Relaxed structures: Fm-3m Ag(111) on Cmcm MgTi2O5(001)

5 cells of Ag(111) on 2 of MgTi2O5(001), with [1-21] along [1-10]; the film is strained by +4.0% and −3.5% in the plane and +0.0% along its normal. The learned potential PET-MAD placed the film on the substrate, for up to three pairs of terminations. DFT then relaxed up to 6 Å on each side of the interface, with the rest of the substrate held and the rest of the film rigid, and the same atoms of each slab alone.

The interface (25 Ag, 8 Mg, 40 O and 16 Ti atoms), relaxed in r2SCAN+rVV10:
89
Lattice="-1.8658 4.8526 0 -5.5974 -4.8526 0 0 0 43.2" pbc="T T F"
O -3.73 -2.227 6.536
O -1.865 2.626 6.536
Mg -5.598 -2.83 6.661
Mg -3.732 2.023 6.661
O -5.599 -4.418 7.752
O -3.733 0.435 7.752
Ti -3.733 -1.315 8.23
Ti -1.867 3.538 8.23
O -5.599 -1.78 8.387
O -3.733 3.073 8.387
Ti -5.595 -3.59 9.63
O -3.732 -3.074 9.563
Ti -3.729 1.262 9.63
O -1.866 1.778 9.563
O -3.731 -0.453 10.074
O -1.865 4.399 10.074
O -5.597 -2.737 11.435
Mg -3.732 -1.907 11.435
O -3.732 2.116 11.435
Mg -1.866 2.945 11.435
O -3.732 -0.456 12.794
O -1.866 4.396 12.794
Ti -5.597 -3.56 13.26
O -3.732 -3.044 13.304
Ti -3.732 1.293 13.26
O -1.866 1.808 13.304
O -5.597 -1.808 14.549
O -3.732 3.044 14.549
Ti -3.732 -1.293 14.593
Ti -1.866 3.56 14.593
O -5.597 -4.396 15.059
O -3.732 0.456 15.059
Mg -5.597 -2.945 16.419
O -3.732 -2.116 16.419
Mg -3.732 1.907 16.419
O -1.866 2.737 16.419
O -5.597 -4.396 17.779
O -3.732 0.456 17.779
Ti -3.732 -1.293 18.245
Ti -1.866 3.56 18.245
O -5.597 -1.808 18.289
O -3.732 3.044 18.289
O -3.732 -3.044 19.534
O -1.866 1.808 19.534
Ti -5.597 -3.56 19.578
Ti -3.732 1.293 19.578
O -3.732 -0.456 20.044
O -1.866 4.396 20.044
O -5.597 -2.741 21.415
Mg -3.73 -1.927 21.374
O -3.732 2.106 21.416
Mg -1.867 2.929 21.375
O -3.724 -0.436 22.733
O -1.872 4.431 22.731
Ti -5.602 -3.486 23.315
O -3.729 -3.042 23.278
Ti -3.729 1.347 23.312
O -1.869 1.824 23.265
Ti -3.728 -1.251 24.403
Ti -1.87 3.623 24.392
O -5.601 -1.752 24.484
O -3.726 3.079 24.518
O -5.623 -4.402 25.026
O -3.712 0.432 25.015
Ag -0.996 1.09 27.232
Ag -3.982 -2.794 27.323
Ag -6.222 -0.913 27.333
Ag -3.616 0.097 27.325
Ag -3.242 3.001 27.262
Ag -5.586 -2.4 29.648
Ag -2.971 -1.414 29.625
Ag -5.211 0.525 29.637
Ag -2.594 1.501 29.603
Ag -2.24 4.421 29.61
Ag -4.946 -3.885 31.961
Ag -4.573 -0.973 31.961
Ag -1.961 -0.002 31.961
Ag -4.199 1.939 31.961
Ag -1.587 2.909 31.961
Ag -3.967 -2.503 34.296
Ag -6.206 -0.562 34.296
Ag -3.594 0.408 34.296
Ag -0.982 1.379 34.296
Ag -3.221 3.32 34.296
Ag -5.603 -2.089 36.648
Ag -2.99 -1.119 36.648
Ag -0.378 -0.148 36.648
Ag -5.229 0.822 36.648
Ag -2.617 1.793 36.648

The slab of Cmcm MgTi2O5(001) alone (8 Mg, 40 O and 16 Ti atoms), relaxed in r2SCAN+rVV10:
64
Lattice="-1.8658 4.8526 0 -5.5974 -4.8526 0 0 0 32" pbc="T T F"
O -3.73 -2.227 6.762
O -1.865 2.626 6.762
Mg -5.598 -2.83 6.887
Mg -3.732 2.023 6.887
O -5.599 -4.418 7.978
O -3.733 0.435 7.978
Ti -3.733 -1.315 8.457
Ti -1.867 3.538 8.457
O -5.599 -1.78 8.613
O -3.733 3.073 8.613
O -3.732 -3.074 9.79
O -1.866 1.778 9.79
Ti -5.595 -3.59 9.856
Ti -3.729 1.262 9.856
O -3.731 -0.453 10.301
O -1.865 4.399 10.301
O -5.597 -2.737 11.661
Mg -3.732 -1.907 11.661
O -3.732 2.116 11.661
Mg -1.866 2.945 11.661
O -3.732 -0.456 13.021
O -1.866 4.396 13.021
Ti -5.597 -3.56 13.487
O -3.732 -3.044 13.531
Ti -3.732 1.293 13.487
O -1.866 1.808 13.531
O -5.597 -1.808 14.776
Ti -3.732 -1.293 14.82
O -3.732 3.044 14.776
Ti -1.866 3.56 14.82
O -5.597 -4.396 15.286
O -3.732 0.456 15.286
Mg -5.597 -2.945 16.645
O -3.732 -2.116 16.645
Mg -3.732 1.907 16.645
O -1.866 2.737 16.645
O -5.597 -4.396 18.005
O -3.732 0.456 18.005
O -5.597 -1.808 18.515
Ti -3.732 -1.293 18.471
O -3.732 3.044 18.515
Ti -1.866 3.56 18.471
Ti -5.597 -3.56 19.804
O -3.732 -3.044 19.76
Ti -3.732 1.293 19.804
O -1.866 1.808 19.76
O -3.732 -0.456 20.27
O -1.866 4.396 20.27
O -5.597 -2.747 21.64
Mg -3.731 -1.936 21.592
O -3.731 2.106 21.64
Mg -1.865 2.917 21.592
O -3.731 -0.423 22.943
O -1.865 4.43 22.943
O -3.731 -3.038 23.49
O -1.865 1.815 23.489
Ti -5.597 -3.481 23.573
Ti -3.731 1.372 23.573
Ti -3.731 -1.212 24.58
Ti -1.865 3.641 24.58
O -5.597 -1.762 24.733
O -3.731 3.09 24.733
O -5.597 -4.424 25.231
O -3.731 0.429 25.231

The strained slab of Fm-3m Ag(111) alone (25 Ag atoms), relaxed in r2SCAN+rVV10:
25
Lattice="-1.8658 4.8526 0 -5.5974 -4.8526 0 0 0 22.4" pbc="T T F"
Ag -3.964 -2.767 6.513
Ag -6.203 -0.823 6.512
Ag -3.59 0.143 6.512
Ag -0.979 1.118 6.512
Ag -3.217 3.057 6.512
Ag -5.594 -2.364 8.863
Ag -2.982 -1.395 8.866
Ag -5.221 0.546 8.866
Ag -2.608 1.516 8.865
Ag -2.236 4.43 8.864
Ag -4.989 -3.898 11.201
Ag -4.615 -0.987 11.201
Ag -2.003 -0.016 11.201
Ag -4.242 1.925 11.201
Ag -1.63 2.895 11.201
Ag -4.01 -2.517 13.536
Ag -6.249 -0.576 13.536
Ag -3.636 0.395 13.536
Ag -1.024 1.365 13.536
Ag -3.263 3.306 13.536
Ag -5.645 -2.103 15.888
Ag -3.033 -1.132 15.888
Ag -0.421 -0.162 15.888
Ag -5.272 0.809 15.888
Ag -2.66 1.779 15.888

The interface (25 Ag, 8 Mg, 40 O and 16 Ti atoms), relaxed in r2SCAN+rVV10:
89
Lattice="-1.8658 4.8526 0 -5.5974 -4.8526 0 0 0 44.8" pbc="T T F"
O -3.732 -0.426 7.235
O -1.867 4.427 7.235
O -3.731 -3.081 7.714
O -1.866 1.772 7.714
Ti -5.599 -3.632 7.884
Ti -3.733 1.22 7.884
Ti -3.733 -1.372 8.897
Ti -1.867 3.481 8.897
O -5.598 -1.822 8.975
O -3.732 3.031 8.975
O -5.599 -4.426 9.523
O -3.733 0.427 9.523
O -3.731 -2.109 10.829
O -1.865 2.743 10.829
Mg -5.598 -2.924 10.881
Mg -3.732 1.929 10.881
O -5.597 -4.396 12.205
O -3.732 0.456 12.205
O -5.597 -1.808 12.715
Ti -3.732 -1.293 12.671
O -3.732 3.044 12.715
Ti -1.866 3.56 12.671
Ti -5.597 -3.56 14.004
O -3.732 -3.044 13.96
Ti -3.732 1.293 14.004
O -1.866 1.808 13.96
O -3.732 -0.456 14.47
O -1.866 4.396 14.47
O -5.597 -2.737 15.829
Mg -3.732 -1.907 15.829
O -3.732 2.116 15.829
Mg -1.866 2.945 15.829
O -3.732 -0.456 17.189
O -1.866 4.396 17.189
Ti -5.597 -3.56 17.655
O -3.732 -3.044 17.699
Ti -3.732 1.293 17.655
O -1.866 1.808 17.699
O -5.597 -1.808 18.944
O -3.732 3.044 18.944
Ti -3.732 -1.293 18.988
Ti -1.866 3.56 18.988
O -5.597 -4.396 19.454
O -3.732 0.456 19.454
Mg -5.597 -2.947 20.825
O -3.732 -2.109 20.817
Mg -3.732 1.902 20.828
O -1.866 2.746 20.817
O -5.596 -4.403 22.18
O -3.732 0.441 22.183
Ti -3.729 -1.287 22.629
Ti -1.869 3.575 22.622
O -5.598 -1.79 22.692
O -3.732 3.059 22.686
O -3.728 -3.066 23.891
O -1.869 1.797 23.879
Ti -5.601 -3.539 24.006
Ti -3.73 1.291 24.008
O -3.721 -0.45 24.494
O -1.879 4.423 24.488
Mg -1.875 2.875 25.629
O -5.605 -2.643 25.716
Mg -3.727 -2.003 25.659
O -3.724 2.169 25.732
Ag -3.092 1.805 28.123
Ag -6.014 -2.099 28.159
Ag -0.821 -0.146 28.176
Ag -5.672 0.791 28.228
Ag -3.431 -1.081 28.34
Ag -5.405 -3.589 30.548
Ag -2.052 3.195 30.503
Ag -5.045 -0.693 30.588
Ag -2.413 0.322 30.553
Ag -4.65 2.208 30.572
Ag -4.388 -2.179 32.891
Ag -1.776 -1.208 32.891
Ag -6.627 -0.238 32.891
Ag -4.015 0.733 32.891
Ag -1.403 1.703 32.891
Ag -6.022 -1.768 35.225
Ag -3.41 -0.797 35.225
Ag -0.797 0.173 35.225
Ag -5.649 1.144 35.225
Ag -3.036 2.114 35.225
Ag -5.418 -3.295 37.578
Ag -2.806 -2.324 37.578
Ag -5.045 -0.383 37.578
Ag -2.433 0.587 37.578
Ag -2.06 3.499 37.578

The slab of Cmcm MgTi2O5(001) alone (8 Mg, 40 O and 16 Ti atoms), relaxed in r2SCAN+rVV10:
64
Lattice="-1.8658 4.8526 0 -5.5974 -4.8526 0 0 0 32" pbc="T T F"
O -3.732 -0.426 6.756
O -1.867 4.427 6.756
O -3.731 -3.081 7.235
O -1.866 1.772 7.235
Ti -5.599 -3.632 7.405
Ti -3.733 1.22 7.405
Ti -3.733 -1.372 8.418
Ti -1.867 3.481 8.418
O -5.598 -1.822 8.496
O -3.732 3.031 8.496
O -5.599 -4.426 9.043
O -3.733 0.427 9.043
O -3.731 -2.109 10.35
O -1.865 2.743 10.35
Mg -5.598 -2.924 10.402
Mg -3.732 1.929 10.402
O -5.597 -4.396 11.726
O -3.732 0.456 11.726
O -5.597 -1.808 12.236
Ti -3.732 -1.293 12.192
O -3.732 3.044 12.236
Ti -1.866 3.56 12.192
Ti -5.597 -3.56 13.525
O -3.732 -3.044 13.481
Ti -3.732 1.293 13.525
O -1.866 1.808 13.481
O -3.732 -0.456 13.991
O -1.866 4.396 13.991
O -5.597 -2.737 15.35
Mg -3.732 -1.907 15.35
O -3.732 2.116 15.35
Mg -1.866 2.945 15.35
O -3.732 -0.456 16.71
O -1.866 4.396 16.71
Ti -5.597 -3.56 17.176
O -3.732 -3.044 17.22
Ti -3.732 1.293 17.176
O -1.866 1.808 17.22
O -5.597 -1.808 18.465
Ti -3.732 -1.293 18.509
O -3.732 3.044 18.465
Ti -1.866 3.56 18.509
O -5.597 -4.396 18.975
O -3.732 0.456 18.975
O -3.731 -2.111 20.338
O -1.865 2.742 20.338
Mg -5.597 -2.955 20.353
Mg -3.732 1.898 20.353
O -5.597 -4.416 21.705
O -3.732 0.436 21.705
Ti -3.732 -1.286 22.141
Ti -1.866 3.566 22.141
O -5.597 -1.798 22.213
O -3.731 3.054 22.213
O -3.731 -3.083 23.393
O -1.865 1.77 23.393
Ti -5.596 -3.555 23.544
Ti -3.73 1.298 23.544
O -3.731 -0.449 24.026
O -1.865 4.403 24.026
Mg -3.731 -2.035 25.121
Mg -1.865 2.817 25.121
O -5.596 -2.646 25.238
O -3.731 2.206 25.237
